Relaxed structures from a DFT study of these cases:
- an O vacancy with added 2 H near the interface of amorphous HfO2 on amorphous InGa3Zn2O8
- an O vacancy near the interface of amorphous HfO2 on amorphous InGa3Zn2O8

They can include metastable forms and reference structures, such as a clean host or a free molecule. Learned potentials proposed many of the starting structures, and made any amorphous part.

A periodic cell (Ga30H2Hf40In10O159Zn20, charge +2), relaxed in HSE06:
261
Lattice="11 0 0 0 11 0 0 0 25.96" pbc="T T T"
O 6.314 8.394 -0.001
Ga 0.844 4.866 0.208
O 0.651 1.354 0.382
O 4.426 5.852 0.607
Ga 1.812 9.375 0.559
O 4.308 0.025 0.66
O 0.532 8.07 0.835
O 3.467 8.504 0.868
O 10.274 5.854 0.954
Zn 4.824 1.918 1.055
In 9.771 2.431 1.115
O 7.721 9.98 1.306
Zn 7.317 0.841 1.733
O 1.835 5.5 1.677
O 7.14 5.785 1.783
Zn 7.059 7.95 1.797
In 9.783 9.811 1.847
O 1.035 10.374 1.948
Ga 1.426 1.287 2.144
Ga 4.501 9.774 2.079
O 3.175 2.029 2.194
O 6.327 2.507 2.228
Ga 0.549 6.777 2.282
O 8.997 7.778 2.322
O 0.609 3.015 2.398
In 3.513 6.745 2.388
O 9.36 0.868 2.511
Ga 8.915 5.623 2.529
O 8.957 3.731 2.57
Zn 5.974 4.405 2.645
Zn 2.621 3.835 2.71
O 5.217 8.063 2.851
O 5.767 -0.001 2.996
O 1.782 7.851 3.115
O 4.23 4.909 3.364
O 10.618 5.805 3.55
O 3.345 10.166 3.459
Zn 4.073 0.991 3.702
Ga 1.541 9.639 3.725
Zn 7.817 2.704 3.751
Ga 0.147 4.061 3.881
O 10.297 9.614 3.972
O 1.195 0.742 4.09
O 8.225 6.052 4.297
In 10.127 0.737 4.539
In 9.047 7.953 4.495
Ga 6.742 10.625 4.475
O 1.887 4.255 4.571
Ga 5.425 7.868 4.709
O 7.093 8.865 4.674
O 6.545 3.679 4.846
O 3.481 6.89 4.893
O 8.034 0.959 4.954
O 10.202 2.952 5.021
Ga 3.439 5.054 5.162
O 3.731 1.945 5.273
Ga 7.234 5.208 5.536
O 1.611 9.276 5.577
O 5.919 6.444 5.715
O 5.898 0.193 6.001
In 1.953 1.236 6.014
Zn 5.12 2.927 6.102
Ga 2.763 8.011 6.133
O 4.574 8.675 6.348
O 9.723 7.883 6.457
O 10.816 0.295 6.569
Zn 0.024 9.285 6.696
Ga 7.456 1.039 6.801
Ga 10.459 3.368 6.795
O 4.108 4.519 6.816
Ga 4.75 10.349 7.13
O 7.947 5.151 7.246
O 1.076 2.627 7.283
O 10.533 5.113 7.294
Zn 5.657 7.212 7.419
O 3.038 10.982 7.39
O 6.349 2.336 7.511
O 9.113 2.288 7.578
Ga 9.125 6.584 7.61
O 2.043 7.422 7.716
O 8.321 10.713 7.806
Ga 9.929 0.604 8.212
Zn 0.925 5.879 8.256
O 7.399 7.605 8.259
O 5.789 10.383 8.632
In 7.718 3.581 8.657
O 0.403 9.796 8.672
Ga 4.235 4.645 8.75
O 4.55 6.619 8.897
Ga 7.456 9.375 8.883
Ga 2.205 10.312 8.898
Zn 1.791 2.619 8.996
O 3.788 2.858 9.146
Zn 5.464 1.542 9.162
O 10.19 6.874 9.207
Ga 2.851 7.368 9.452
O 6.043 4.601 9.576
O 2.363 5.447 9.579
O 3.465 9.154 9.583
O 1.963 0.757 9.963
O 9.9 0.965 10.041
O 7.191 2.011 10.042
Ga 10.723 8.665 10.011
In 6.326 6.618 10.201
O 8.951 9.277 10.153
O 8.868 4.144 10.444
O 6.432 8.808 10.511
O 1.334 7.821 10.611
O 1.085 3.118 10.714
Ga 9.554 5.86 10.676
Ga 4.874 9.879 10.668
O 4.846 0.704 10.787
Ga 8.299 0.906 11.009
Zn 0.494 0.429 11.128
In 3.313 1.975 11.204
O 8.142 6.825 11.215
Ga 1.818 4.759 11.336
Zn 7.185 3.455 11.49
O 3.501 4.002 11.68
O 10.997 5.323 11.664
Ga 7.961 8.757 11.717
O 5.086 6.652 11.879
O 0.091 9.595 11.879
In 10.242 3.136 11.978
O 7.739 10.643 12.224
O 4.519 9.373 12.39
O 8.285 2.088 12.492
Ga 4.678 5.044 12.528
Ga 1.107 8.03 12.501
O 10.906 1.282 12.784
O 2.125 6.335 12.849
O 2.723 0.936 12.895
O 6.174 4.062 12.929
Zn 5.675 8.045 13.184
O 1.271 3.69 13.3
O 10.569 7.367 13.4
O 7.589 8.214 13.431
Zn 10.308 10.428 13.437
Zn 3.404 10.231 13.577
O 9.704 4.206 13.763
Hf 0.283 5.499 13.826
Hf 7.382 0.799 14.06
Hf 1.461 1.906 14.086
O 2.054 8.619 14.092
O 4.328 5.223 14.393
Zn 8.852 7.279 14.537
Hf 3.167 6.904 14.702
O 8.89 10.669 14.743
O 5.659 1.998 14.75
Hf 5.816 3.996 14.979
O 4.913 7.914 14.983
O 0.525 10.911 15.073
O 6.101 10.601 15.24
O 8.382 2.112 15.332
O 7.443 5.031 15.448
O 1.682 5.631 15.364
O 2.883 2.308 15.539
O 3.265 10.539 15.488
O 0.138 2.379 15.634
O 10.121 5.9 15.599
Hf 9.292 3.961 15.765
Hf 4.596 0.888 16.147
Hf 9.888 0.853 16.093
Hf 1.543 9.488 16.104
O 7.845 7.64 16.285
Hf 6.145 8.877 16.397
O 2.631 7.684 16.594
O 10.949 8.117 16.701
O 5.504 4.136 17.004
Hf 0.685 6.222 17.033
Hf 1.814 3.017 17.135
O 0.004 4.143 17.133
Hf 7.043 5.798 17.459
O 10.132 10.405 17.497
O 6.018 1.285 17.591
O 8.485 4.365 17.632
O 5.415 7.302 17.624
O 4.881 9.902 17.714
Hf 9.139 8.514 17.773
O 9.522 1.878 17.879
O 3.565 1.992 17.915
O 7.479 9.719 17.855
O 2.236 10.037 17.883
O 2.216 4.863 18.018
O 1.087 1.678 18.424
Hf 3.634 8.309 18.354
Hf 5.381 2.917 18.693
O 8.265 6.872 18.705
Hf 10.011 3.685 18.912
O 10.773 5.834 18.91
H 4.458 5.923 18.905
H 6.295 4.864 19.103
O 1.752 7.573 19.093
Hf 6.499 0.049 19.223
Hf 10.158 0.461 19.23
Hf 2.741 0.547 19.303
O 10.134 8.496 19.543
O 3.944 6.336 19.613
O 6.992 2.192 19.768
Hf 1.714 5.631 19.89
O 4.699 1.011 19.972
O 3.396 9.504 20.07
O 8.422 10.854 20.088
O 8.816 4.559 20.247
O 0.865 10.834 20.18
O 0.711 3.905 20.259
O 4.54 3.61 20.436
O 9.924 2.102 20.453
Hf 9.443 6.529 20.453
Hf 0.942 8.813 20.56
O 6.2 9.844 20.926
O 2.433 1.775 21.029
Hf 7.612 3.3 21.343
O 0.376 6.833 21.284
O 8.085 7.739 21.333
Hf 4.635 5.367 21.511
Hf 0.59 2.327 21.553
O 2.594 5.639 21.706
Hf 8.149 9.681 21.808
O 6.626 4.981 21.903
Hf 4.422 9.145 21.869
O 10.316 9.53 21.934
Hf 4.26 2.053 21.988
O 5.277 7.262 22.022
O 2.303 8.481 22.115
O 4.255 0.056 22.516
O 6.243 2.211 22.53
O 9.112 5.725 22.467
O 8.708 2.853 22.964
O 4.191 3.996 22.971
Hf 7.277 6.726 22.972
O 0.471 3.517 23.125
Hf 1.597 6.829 23.088
O 0.471 0.967 23.21
O 7.234 8.743 23.483
O 8.709 10.78 23.496
Hf 10.696 10.191 23.768
Hf 9.641 4.426 23.915
O 3.158 1.751 24.007
O 0.321 8.235 23.976
O 4.285 9.017 23.989
O 3.138 6.404 24.291
O 5.814 5.991 24.424
Hf 7.111 2.233 24.456
O 0.311 5.825 24.526
Hf 3.927 10.928 24.582
O 6.095 0.344 24.691
Hf 1.272 2.219 24.674
O 8.485 6.562 24.752
Hf 4.131 4.533 24.921
O 1.919 10.321 24.958
O 8.012 3.968 25.073
Hf 7.518 9.987 25.158
Hf 4.646 7.517 25.301
O 5.42 3.036 25.445
Hf 10.184 7.383 25.424
O 10.667 3.512 25.535
O 2.316 3.855 25.493
O 9.621 9.437 25.514
O 8.247 1.311 25.886
Zn 7.14 5.483 25.868

A periodic cell (Ga30H2Hf40In10O159Zn20, charge +2), relaxed in HSE06:
261
Lattice="11 0 0 0 11 0 0 0 25.96" pbc="T T T"
O 6.323 8.354 -0.002
Ga 0.833 4.837 0.227
O 0.636 1.328 0.379
O 4.428 5.822 0.609
Ga 1.812 9.338 0.559
O 4.305 0.006 0.663
O 0.557 8.013 0.82
O 3.474 8.478 0.868
O 10.262 5.821 0.97
Zn 4.816 1.902 1.057
In 9.75 2.412 1.11
O 7.701 9.96 1.315
Zn 7.299 0.824 1.732
O 1.833 5.479 1.688
O 7.138 5.768 1.786
Zn 7.059 7.927 1.802
In 9.771 9.806 1.846
O 1.025 10.345 1.939
Ga 1.416 1.269 2.135
Ga 4.499 9.755 2.079
O 3.167 2.011 2.191
O 6.319 2.495 2.229
Ga 0.548 6.757 2.291
O 9.008 7.77 2.309
O 0.603 3.003 2.386
In 3.509 6.731 2.386
O 9.351 0.854 2.509
Ga 8.915 5.602 2.529
O 8.954 3.711 2.576
Zn 2.622 3.816 2.715
Zn 5.97 4.393 2.659
O 5.217 8.048 2.852
O 5.758 10.987 2.998
O 1.778 7.836 3.121
O 4.223 4.901 3.369
O 3.338 10.148 3.453
O 10.614 5.79 3.559
Zn 4.061 0.972 3.701
Zn 7.806 2.686 3.748
Ga 1.533 9.626 3.721
Ga 0.146 4.045 3.873
O 10.298 9.608 3.968
O 1.192 0.731 4.078
O 8.219 6.056 4.287
In 10.126 0.732 4.534
In 9.054 7.949 4.489
Ga 6.742 10.618 4.471
O 1.883 4.24 4.572
Ga 5.425 7.863 4.708
O 7.096 8.858 4.671
O 6.539 3.684 4.833
O 8.033 0.956 4.946
O 3.478 6.888 4.899
O 10.213 2.939 5.022
Ga 3.428 5.053 5.162
O 3.723 1.932 5.268
Ga 7.233 5.21 5.527
O 1.617 9.284 5.577
O 5.916 6.441 5.716
O 5.896 0.198 5.991
In 1.945 1.224 6.013
Zn 5.112 2.925 6.085
Ga 2.768 8.018 6.136
O 4.58 8.68 6.343
O 9.733 7.888 6.45
O 10.822 0.29 6.559
Zn 0.04 9.283 6.708
Ga 7.452 1.043 6.793
Ga 10.473 3.371 6.791
O 4.099 4.511 6.812
Ga 4.754 10.354 7.125
O 7.957 5.162 7.231
O 1.078 2.612 7.294
O 10.544 5.118 7.283
Zn 5.665 7.221 7.416
O 3.046 10.99 7.4
O 6.348 2.349 7.492
O 9.115 2.295 7.561
Ga 9.135 6.591 7.602
O 2.05 7.44 7.723
O 8.328 10.719 7.79
Ga 9.933 0.618 8.193
Zn 0.93 5.894 8.247
O 7.406 7.614 8.254
In 7.727 3.595 8.634
O 5.801 10.402 8.618
Ga 4.237 4.655 8.738
O 0.432 9.808 8.677
O 4.549 6.627 8.886
Ga 7.465 9.387 8.872
Ga 2.227 10.331 8.92
Zn 1.795 2.619 9.011
Zn 5.466 1.551 9.141
O 3.789 2.877 9.167
O 10.204 6.887 9.196
Ga 2.859 7.381 9.46
O 6.047 4.617 9.558
O 2.357 5.459 9.574
O 3.483 9.168 9.606
O 1.992 0.779 9.99
O 9.911 0.965 10.016
O 7.202 2.019 10.005
Ga 10.748 8.679 10.014
O 8.971 9.279 10.14
In 6.325 6.633 10.195
O 8.873 4.167 10.42
O 6.441 8.829 10.499
O 1.353 7.836 10.623
O 1.01 3.143 10.69
Ga 9.553 5.878 10.659
Ga 4.889 9.9 10.687
O 4.87 0.727 10.777
Ga 8.317 0.931 10.982
Zn 0.494 0.464 11.121
In 3.351 1.989 11.232
O 8.141 6.84 11.205
Ga 1.769 4.755 11.304
Zn 7.162 3.465 11.437
O 3.449 4.029 11.699
O 10.995 5.391 11.678
Ga 7.972 8.771 11.694
O 5.041 6.73 11.843
O 0.124 9.619 11.881
In 10.21 3.174 11.999
O 7.756 10.661 12.188
O 4.569 9.459 12.43
O 8.286 2.122 12.455
Ga 4.628 5.12 12.487
Ga 1.15 8.075 12.521
O 10.882 1.292 12.775
O 6.151 4.157 12.822
O 2.725 0.982 12.928
O 2.133 6.398 12.893
Zn 5.683 8.079 13.192
O 1.212 3.723 13.289
O 10.605 7.437 13.448
O 7.599 8.245 13.411
Zn 10.345 10.429 13.45
Zn 3.478 10.306 13.654
O 9.659 4.277 13.763
Hf 0.279 5.544 13.842
Hf 7.382 0.773 14.009
Hf 1.409 1.932 14.081
O 2.111 8.693 14.122
O 5.657 1.97 14.422
O 4.345 5.271 14.37
Zn 8.897 7.379 14.526
Hf 3.19 6.94 14.722
O 8.914 10.653 14.732
Hf 5.808 3.968 14.86
O 4.923 7.988 14.99
O 0.554 10.957 15.102
O 8.335 2.11 15.31
O 6.128 10.664 15.287
O 1.681 5.671 15.377
O 2.788 2.37 15.533
O 7.351 5.011 15.512
O 0.034 2.414 15.595
O 10.106 5.914 15.625
O 3.344 10.664 15.576
Hf 9.285 3.949 15.76
Hf 4.637 1.178 16.043
Hf 9.854 0.858 16.092
Hf 1.623 9.547 16.113
O 7.88 7.7 16.266
Hf 6.15 8.942 16.435
O 2.678 7.706 16.615
O 5.171 3.373 16.66
O 0.001 8.143 16.695
Hf 0.686 6.231 17.046
O 10.996 4.144 17.14
Hf 1.782 3.012 17.172
Hf 7.16 5.953 17.419
O 5.462 7.185 17.538
O 10.181 10.43 17.509
O 5.921 1.111 17.616
O 8.491 4.397 17.617
Hf 9.222 8.566 17.764
O 7.552 9.754 17.827
O 9.46 1.88 17.876
O 2.271 10.009 17.925
O 3.45 1.924 17.961
O 2.214 4.846 18.036
O 5.014 9.677 18.005
Hf 3.651 8.213 18.401
O 0.995 1.675 18.455
H 6.042 4.769 18.648
Hf 5.293 2.783 18.67
O 8.311 6.932 18.696
Hf 9.973 3.685 18.905
O 10.761 5.824 18.917
H 4.546 5.876 18.947
O 1.75 7.522 19.108
Hf 10.123 0.478 19.241
Hf 6.46 10.938 19.238
Hf 2.686 0.516 19.327
O 10.172 8.503 19.546
O 3.997 6.325 19.613
O 6.951 2.159 19.738
Hf 1.697 5.595 19.906
O 4.653 0.986 19.993
O 3.295 9.449 20.135
O 8.404 10.813 20.109
O 8.752 4.574 20.214
O 0.819 10.84 20.213
O 0.66 3.896 20.274
O 4.544 3.608 20.423
O 9.846 2.116 20.474
Hf 9.461 6.519 20.468
Hf 0.978 8.807 20.576
O 6.179 9.801 20.976
O 2.399 1.788 21.052
Hf 7.611 3.24 21.316
O 0.379 6.82 21.293
O 8.075 7.713 21.32
Hf 4.624 5.331 21.54
Hf 0.546 2.31 21.565
O 2.584 5.617 21.71
Hf 8.155 9.652 21.828
O 6.626 4.948 21.861
Hf 4.393 9.113 21.897
Hf 4.24 2.026 21.982
O 5.269 7.231 22.044
O 10.314 9.495 21.957
O 2.279 8.456 22.181
O 4.219 0.033 22.521
O 6.232 2.182 22.517
O 9.121 5.7 22.45
O 8.686 2.841 22.974
O 4.179 3.96 22.98
Hf 7.278 6.687 22.959
O 0.454 3.502 23.131
Hf 1.576 6.792 23.11
O 0.452 0.946 23.217
O 7.271 8.69 23.506
O 8.707 10.756 23.513
Hf 10.696 10.16 23.785
Hf 9.613 4.418 23.937
O 3.143 1.729 24.025
O 0.293 8.196 23.993
O 4.291 8.996 24.005
O 3.137 6.372 24.294
Hf 7.102 2.2 24.447
O 5.816 5.951 24.418
O 0.301 5.797 24.549
Hf 3.914 10.91 24.59
O 6.084 0.312 24.679
Hf 1.256 2.201 24.675
O 8.498 6.467 24.737
Hf 4.118 4.5 24.932
O 1.907 10.284 24.958
O 8.003 3.915 25.107
Hf 7.511 9.965 25.169
Hf 4.654 7.483 25.298
O 5.41 3.004 25.442
Hf 10.166 7.353 25.446
O 10.654 3.488 25.538
O 2.304 3.83 25.506
O 9.614 9.409 25.538
O 8.23 1.269 25.884
Zn 7.123 5.441 25.875
